Relaxed structures from a DFT study of the recoil ejection of GeH from the surface of Ge(111), with one H on each top Ge atom

They can include metastable forms, forms that only their symmetry keeps from distorting, and reference structures, such as a clean host or a free molecule. Many lattices were held, and may come from another functional. Learned potentials proposed many of the starting structures, and made any amorphous part.

A slab (54 Ge and 18 H atoms), relaxed in r2SCAN with the first 27 atoms held:
72
Lattice="11.9997 0 0 -5.9999 10.3921 0 0 0 24.4" pbc="T T F"
H 0 0 2
H 4 0 2
H 8 0 2
H -2 3.464 2
H 2 3.464 2
H 6 3.464 2
H -4 6.928 2
H 0 6.928 2
H 4 6.928 2
Ge 0 0 3.541
Ge 4 0 3.541
Ge 8 0 3.541
Ge -2 3.464 3.541
Ge 2 3.464 3.541
Ge 6 3.464 3.541
Ge -4 6.928 3.541
Ge 0 6.928 3.541
Ge 4 6.928 3.541
Ge 0 2.309 4.358
Ge 4 2.309 4.358
Ge 8 2.309 4.358
Ge -2 5.773 4.358
Ge 2 5.773 4.358
Ge 6 5.773 4.358
Ge -4 9.237 4.358
Ge 0 9.237 4.358
Ge 4 9.237 4.358
Ge -0.001 2.31 6.802
Ge 3.999 2.308 6.802
Ge 7.999 2.308 6.801
Ge -2.001 5.773 6.802
Ge 1.999 5.772 6.802
Ge 5.998 5.774 6.801
Ge -4.002 9.236 6.802
Ge -0.002 9.237 6.801
Ge 3.998 9.238 6.802
Ge 1.998 1.154 7.628
Ge 6 1.153 7.629
Ge 9.999 1.155 7.628
Ge -0.002 4.619 7.629
Ge 3.999 4.617 7.628
Ge 7.998 4.618 7.628
Ge -2.001 8.083 7.628
Ge 1.999 8.082 7.628
Ge 5.996 8.082 7.628
Ge 2 1.154 10.077
Ge 6 1.153 10.077
Ge 10 1.154 10.077
Ge 0 4.618 10.077
Ge 4 4.617 10.077
Ge 7.999 4.618 10.076
Ge -2 8.082 10.077
Ge 2 8.082 10.076
Ge 5.999 8.081 10.076
Ge 4 -0.001 10.865
Ge 8.002 -0.001 10.864
Ge -2 3.464 10.864
Ge 2.001 3.463 10.864
Ge 6.001 3.463 10.864
Ge -4 6.927 10.864
Ge 0.001 6.927 10.863
Ge 4 6.927 10.864
Ge -5.999 10.39 10.864
H -1.995 3.462 12.414
H 2.005 3.46 12.414
H 6.006 3.461 12.414
H -3.996 6.924 12.414
H 0.007 6.926 12.414
H 4.004 6.925 12.414
H -5.994 10.388 12.414
H -1.995 10.39 12.415
H 2.005 10.387 12.414
